Relaxed crystal structures

KLi2BAs2 (I4/mmm), relaxed in r2SCAN+rVV10:
{"group": "I4/mmm", "cell": {"a": 4.597, "c": 12.519}, "sites": [["K", "2a", 0, 0, 0], ["Li", "4d", 0, 0.5, 0.25], ["B", "2b", 0, 0, 0.5], ["As", "4e", 0, 0, 0.3516]]}

CsLi2BAs2 (I4/mmm), relaxed in r2SCAN+rVV10:
{"group": "I4/mmm", "cell": {"a": 4.91, "c": 11.91}, "sites": [["Cs", "2a", 0, 0, 0], ["Li", "4d", 0, 0.5, 0.25], ["B", "2b", 0, 0, 0.5], ["As", "4e", 0, 0, 0.3434]]}

CsHgAs (Cmcm), relaxed in r2SCAN+rVV10:
{"group": "Cmcm", "cell": {"a": 7.403, "b": 8.783, "c": 6.984}, "sites": [["Cs", "4c", 0, 0.6244, 0.25], ["Hg", "4a", 0, 0, 0], ["As", "4c", 0, 0.2051, 0.25]]}

K2LiBAs2 (Pmmn), relaxed in r2SCAN+rVV10:
{"group": "Pmmn", "origin": 2, "cell": {"a": 10.277, "b": 3.656, "c": 7.205}, "sites": [["K", "4f", -0.0007, 0.25, 0.7583], ["Li", "2a", 0.25, 0.25, 0.4063], ["B", "2b", 0.25, 0.75, 0.8966], ["As", "2a", 0.25, 0.25, 0.0503], ["As", "2b", 0.25, 0.75, 0.62]]}

K2LiAlAs2 (Pmmn), relaxed in r2SCAN+rVV10:
{"group": "Pmmn", "origin": 2, "cell": {"a": 10.013, "b": 4.213, "c": 7.55}, "sites": [["K", "4f", -0.0059, 0.25, 0.7357], ["Li", "2a", 0.25, 0.25, 0.4279], ["Al", "2b", 0.25, 0.75, 0.903], ["As", "2a", 0.25, 0.25, 0.0792], ["As", "2b", 0.25, 0.75, 0.5939]]}

K2LiBAs2 (Immm), relaxed in r2SCAN+rVV10:
{"group": "Immm", "cell": {"a": 4.536, "b": 7.187, "c": 10.049}, "sites": [["K", "4i", 0, 0, 0.2972], ["Li", "2b", 0, 0.5, 0.5], ["B", "2d", 0.5, 0, 0.5], ["As", "4g", 0, 0.2396, 0]]}

K2CuBAs2 (C2/m), relaxed in r2SCAN+rVV10:
{"group": "C2/m", "cell": {"a": 7.423, "b": 9.874, "c": 4.7, "beta": 110.18}, "sites": [["K", "4h", 0, 0.2103, 0.5], ["Cu", "2b", 0, 0.5, 0], ["B", "2a", 0, 0, 0], ["As", "4i", 0.2643, 0, 0.2115]]}

K2LiBAs2 (Cccm), relaxed in r2SCAN+rVV10:
{"group": "Cccm", "cell": {"a": 13.027, "b": 7.33, "c": 6.539}, "sites": [["K", "8l", 0.1332, 0.6567, 0], ["Li", "4a", 0, 0, 0.25], ["B", "4e", 0.25, 0.25, 0], ["As", "8l", 0.1098, 0.1993, 0]]}
